Relaxed structures: Fm-3m Cu(100) on Pm-3m TbZn(100)

2 cells of Cu(100) on 1 of TbZn(100), with [010] along [010]; the film is strained by −0.7% and −0.7% in the plane and +0.9% along its normal. The learned potential PET-MAD placed the film on the substrate, for up to three pairs of terminations. DFT then relaxed up to 6 Å on each side of the interface, with the rest of the substrate held and the rest of the film rigid, and the same atoms of each slab alone.

The interface (14 Cu, 4 Tb and 4 Zn atoms), relaxed in r2SCAN+rVV10:
22
Lattice="3.5462 0 0 0 3.5462 0 0 0 38.4" pbc="T T F"
Tb 3.543 3.541 7.086
Zn 1.772 1.773 8.722
Tb 3.546 0 10.567
Zn 1.773 1.773 12.331
Tb 0 0 14.104
Zn 1.773 1.772 15.866
Tb 0.001 3.545 17.621
Zn 1.774 1.772 19.05
Cu 0.001 1.771 20.696
Cu 1.774 3.545 20.697
Cu 1.774 1.771 22.491
Cu 0.001 3.544 22.489
Cu 0.001 1.771 24.275
Cu 1.774 3.544 24.275
Cu 1.774 1.771 26.054
Cu 0.001 3.544 26.054
Cu 0.001 1.772 27.824
Cu 1.774 3.545 27.824
Cu 1.772 1.77 29.616
Cu 3.545 3.543 29.616
Cu 3.545 1.77 31.349
Cu 1.772 3.543 31.349

The slab of Pm-3m TbZn(100) alone (4 Tb and 4 Zn atoms), relaxed in r2SCAN+rVV10:
8
Lattice="3.5462 0 0 0 3.5462 0 0 0 25.6" pbc="T T F"
Tb 3.543 3.541 6.699
Zn 1.772 1.773 8.335
Tb 3.546 0 10.18
Zn 1.773 1.773 11.944
Tb 0 0 13.717
Zn 1.773 1.773 15.481
Tb 0.001 3.545 17.284
Zn 1.773 1.772 18.972

The strained slab of Fm-3m Cu(100) alone (14 Cu atoms), relaxed in r2SCAN+rVV10:
14
Lattice="3.5462 0 0 0 3.5462 0 0 0 24" pbc="T T F"
Cu 0.003 1.77 6.703
Cu 1.777 3.543 6.703
Cu 1.776 1.769 8.441
Cu 0.004 3.543 8.441
Cu 0.002 1.77 10.231
Cu 1.774 3.542 10.232
Cu 1.777 1.768 12.001
Cu 0.004 3.542 12.001
Cu 0.004 1.77 13.772
Cu 1.777 3.543 13.772
Cu 1.775 1.768 15.563
Cu 0.002 3.541 15.563
Cu 0.001 1.767 17.297
Cu 1.775 3.54 17.297

The interface (14 Cu, 4 Tb and 4 Zn atoms), relaxed in r2SCAN+rVV10:
22
Lattice="3.5462 0 0 0 3.5462 0 0 0 38.4" pbc="T T F"
Zn 1.774 1.769 6.593
Tb 3.544 3.541 8.203
Zn 1.776 1.775 9.995
Tb 0 0 11.762
Zn 1.773 1.773 13.536
Tb 0 0.001 15.262
Zn 1.773 1.775 16.988
Tb 0 0.002 18.786
Cu 1.771 0.02 21.136
Cu 3.543 1.79 21.136
Cu 3.544 0.018 22.929
Cu 1.77 1.792 22.933
Cu 1.771 0.019 24.719
Cu 3.544 1.792 24.719
Cu 3.544 0.019 26.5
Cu 1.77 1.792 26.5
Cu 1.77 0.02 28.27
Cu 3.543 1.793 28.27
Cu 3.541 0.018 30.061
Cu 1.768 1.791 30.061
Cu 1.768 0.018 31.795
Cu 3.541 1.791 31.795

The slab of Pm-3m TbZn(100) alone (4 Tb and 4 Zn atoms), relaxed in r2SCAN+rVV10:
8
Lattice="3.5462 0 0 0 3.5462 0 0 0 25.6" pbc="T T F"
Zn 1.774 1.769 6.705
Tb 3.544 3.541 8.314
Zn 1.776 1.775 10.106
Tb 0 0 11.874
Zn 1.773 1.773 13.647
Tb 0 0 15.397
Zn 1.774 1.774 17.192
Tb 0.001 0.001 18.812
